Relaxed crystal structures

Zr8ON2 (C2/m), relaxed in r2SCAN+rVV10:
{"group": "C2/m", "cell": {"a": 10.26, "b": 7.672, "c": 4.864, "beta": 91.31}, "sites": [["Zr", "4i", 0.1739, 0, 0.7338], ["Zr", "4i", 0.3902, 0, 0.2468], ["Zr", "8j", 0.106, 0.2141, 0.2388], ["O", "2a", 0, 0, 0], ["N", "4i", 0.3859, 0, 0.7399]]}

Zr6N (P-31m), relaxed in r2SCAN+rVV10:
{"group": "P-31m", "cell": {"a": 5.669, "c": 5.161}, "sites": [["Zr", "6k", 0.3259, 0, 0.2497], ["N", "1a", 0, 0, 0]]}

Zr8N5 (P-4m2), relaxed in r2SCAN+rVV10:
{"group": "P-4m2", "cell": {"a": 4.555, "c": 9.317}, "sites": [["Zr", "2e", 0, 0, 0.2424], ["Zr", "2f", 0.5, 0.5, 0.2559], ["Zr", "2g", 0, 0.5, 0.0131], ["Zr", "2g", 0, 0.5, 0.4862], ["N", "1a", 0, 0, 0], ["N", "1b", 0.5, 0.5, 0], ["N", "1c", 0.5, 0.5, 0.5], ["N", "2g", 0, 0.5, 0.2468]]}

Zr3N2 (Fddd), relaxed in r2SCAN+rVV10:
{"group": "Fddd", "origin": 2, "cell": {"a": 9.178, "b": 6.488, "c": 19.513}, "sites": [["Zr", "16f", 0.125, 0.3633, 0.125], ["Zr", "32h", 0.3695, 0.1296, 0.0443], ["N", "16g", 0.125, 0.125, 0.0416], ["N", "16g", 0.125, 0.125, 0.3754]]}

Zr2N (P42/mnm), relaxed in r2SCAN+rVV10:
{"group": "P4_2/mnm", "cell": {"a": 5.402, "c": 3.297}, "sites": [["Zr", "4f", 0.2965, 0.2965, 0], ["N", "2a", 0, 0, 0]]}
